Relaxed surfaces of Ta2C (P-3m1)

Miller indices refer to the conventional cell with roughly a = 3.1 Å, c = 4.9 Å. A slab's termination, or an adsorbate's site, needn't be the most stable one. Unless it was free, the lattice is the bulk crystal's, which may come from another functional.

A (01-11) slab (6 C and 12 Ta atoms), relaxed in PBEsol:
18
Lattice="3.0949 0 0 -1.5474 5.6045 0 0 0 27.0482" pbc="T T F"
C 1.547 5.567 7.526
Ta 0 4.082 7.585
Ta 1.547 1.432 7.86
Ta 1.547 5.355 9.823
C 1.547 1.276 9.994
Ta 0 2.801 10.182
Ta 1.547 1.045 12.15
C 0 2.566 12.345
Ta 1.547 4.086 12.54
Ta 0 2.323 14.509
C 1.547 3.843 14.703
Ta 0 5.364 14.898
Ta 1.547 3.608 16.866
C 0 5.133 17.054
Ta 0 1.054 17.225
Ta 0 4.976 19.188
C 0 0.842 19.523
Ta 1.547 2.327 19.463

A (01-11) slab with Ta4 beyond the crystal's formula (8 C and 20 Ta atoms), relaxed in PBEsol:
28
Lattice="3.0949 0 0 0 11.2089 0 0 0 24.6943" pbc="T T F"
C 0 11.185 7.52
Ta 1.547 9.672 7.596
Ta 0 4.157 7.694
Ta 1.547 1.457 7.872
Ta 0 7.151 7.858
Ta 1.547 5.37 9.797
Ta 0 10.963 9.82
C 1.547 1.279 9.994
C 0 6.918 9.994
Ta 0 2.804 10.195
Ta 1.547 8.416 10.201
Ta 0 6.645 12.133
Ta 1.547 1.036 12.154
C 0 2.564 12.347
C 1.547 8.168 12.347
Ta 1.547 4.091 12.54
Ta 0 9.691 12.562
Ta 0 2.324 14.499
Ta 1.547 7.92 14.493
C 1.547 3.848 14.7
C 0 9.418 14.7
Ta 0 5.373 14.874
Ta 1.547 10.966 14.897
Ta 1.547 3.67 16.822
Ta 0 9.185 16.836
Ta 0 0.97 17
Ta 1.547 6.664 17.098
C 0 5.151 17.175

A (01-11) slab with Ta2 beyond the crystal's formula (8 C and 18 Ta atoms), relaxed in PBEsol:
26
Lattice="3.0949 0 0 0 11.2089 0 0 0 24.6943" pbc="T T F"
Ta 0 4.071 7.598
C 1.547 5.591 7.573
Ta 1.547 1.694 7.904
Ta 0 7.023 7.977
Ta 0 10.945 9.779
Ta 1.547 5.335 9.858
C 1.547 1.251 9.971
C 0 6.855 10.059
Ta 0 2.778 10.215
Ta 1.547 8.402 10.19
Ta 1.547 1.055 12.134
Ta 0 6.631 12.178
C 0 2.564 12.347
C 1.547 8.168 12.347
Ta 0 9.705 12.516
Ta 1.547 4.072 12.56
Ta 0 2.349 14.48
Ta 1.547 7.934 14.505
C 0 9.481 14.636
C 1.547 3.876 14.723
Ta 1.547 11.001 14.836
Ta 0 5.391 14.915
Ta 0 9.313 16.717
Ta 1.547 3.433 16.79
Ta 0 1.056 17.097
C 1.547 10.745 17.121
